Relaxed structures from a DFT study of the aqueous cleavage of the Ga-P bond of Ga(OH)2(H2O)-PH2 (a cluster model of GaP) by OH⁻; 3 further explicit waters, hydrolysis

They can include metastable forms and fragments. Learned potentials proposed many of the starting structures.

The reactants' complex (1 Ga, 13 H, 7 O and 1 P atoms, charge -1, singlet), relaxed in B3LYP-D4 in a continuum of water:
22
pbc="F F F"
O 0.691 1.232 0.053
Ga -0.59 0.628 -1.223
O -0.021 -1.081 -1.777
O -2.118 0.1 -0.253
P -0.974 2.276 -2.863
O 2.582 -0.689 0.666
O 0.24 0.984 2.695
O 0.498 -2.602 0.416
O -1.363 -1.212 1.989
H 1.039 2.106 -0.18
H 0.76 -1.025 -2.347
H -2.673 0.858 -0.024
H 1.983 0.054 0.415
H 0.337 2.198 -3.41
H -1.536 1.375 -3.81
H 1.971 -1.458 0.664
H 0.42 1.117 1.724
H 1.095 0.731 3.072
H -0.142 -2.206 1.052
H 0.308 -2.11 -0.426
H -0.795 -0.518 2.392
H -1.712 -0.756 1.175

The products' complex (1 Ga, 13 H, 7 O and 1 P atoms, charge -1, singlet), relaxed in B3LYP-D4 in a continuum of water:
22
pbc="F F F"
O 0.141 1.488 0.939
Ga 1.352 0.198 0.334
O 2.916 1.114 -0.084
O 1.554 -1.092 1.671
P -0.449 2.119 -2.665
O -1.601 -2.004 -0.242
O -2.423 0.55 0.647
O 0.7 -0.818 -1.094
O -0.497 -2.712 2.225
H 0.263 2.326 0.469
H 3.547 0.54 -0.543
H 1.952 -0.72 2.472
H -0.136 -3.611 2.265
H 0.177 3.101 -1.855
H -0.695 2.991 -3.757
H -2.243 -0.362 0.325
H -1.733 2.277 -2.082
H -1.517 0.934 0.755
H -0.773 -1.604 -0.619
H 0.473 -0.235 -1.838
H 0.293 -2.123 2.055
H -1.301 -2.357 0.626

An intermediate (1 Ga, 13 H, 7 O and 1 P atoms, charge -1, singlet), relaxed in B3LYP-D4 in a continuum of water:
22
pbc="F F F"
O 1.763 0.081 -0.406
Ga 0.852 -1.499 -0.597
O 0.186 -1.729 -2.314
O 1.776 -2.998 -0.046
P -1.134 -1.284 0.845
O -1.618 0.462 -2.218
O -0.46 2.589 1.573
O 1.431 0.658 2.295
O 0.043 2.036 -0.885
H 1.158 0.856 -0.641
H -0.243 -2.593 -2.417
H -1.612 0.023 1.029
H 2.12 -2.889 0.853
H -0.991 -1.747 2.164
H -2.28 -1.972 0.409
H -1.07 -0.341 -2.353
H -1.375 2.314 1.73
H -0.29 2.405 0.572
H -1 1.092 -1.73
H 1.652 0.403 1.367
H 0.735 1.342 2.167
H 0.357 2.794 -1.397

An intermediate (1 Ga, 13 H, 7 O and 1 P atoms, charge -1, singlet), relaxed in B3LYP-D4 in a continuum of water:
22
pbc="F F F"
O 1.01 -0.827 0.026
Ga 0.946 1.092 0.321
O -0.701 1.67 -0.311
O 0.92 1.341 2.154
P 0.7 -1.277 -3.01
O -1.22 0.013 3.134
O 2.433 1.811 -0.49
O -1.242 -1.788 1.048
O -2.176 -0.419 -1.196
H 0.938 -1.039 -1.017
H -0.601 2.339 -1.006
H 1.738 1.039 2.578
H -0.436 0.541 2.821
H 1.752 -2.21 -3.249
H 1.484 -0.14 -3.371
H -1.339 -1.163 1.809
H 2.525 1.478 -1.397
H -1.961 0.638 3.135
H 0.212 -1.278 0.446
H -1.742 -1.37 0.308
H -1.569 -0.837 -1.834
H -1.672 0.386 -0.899
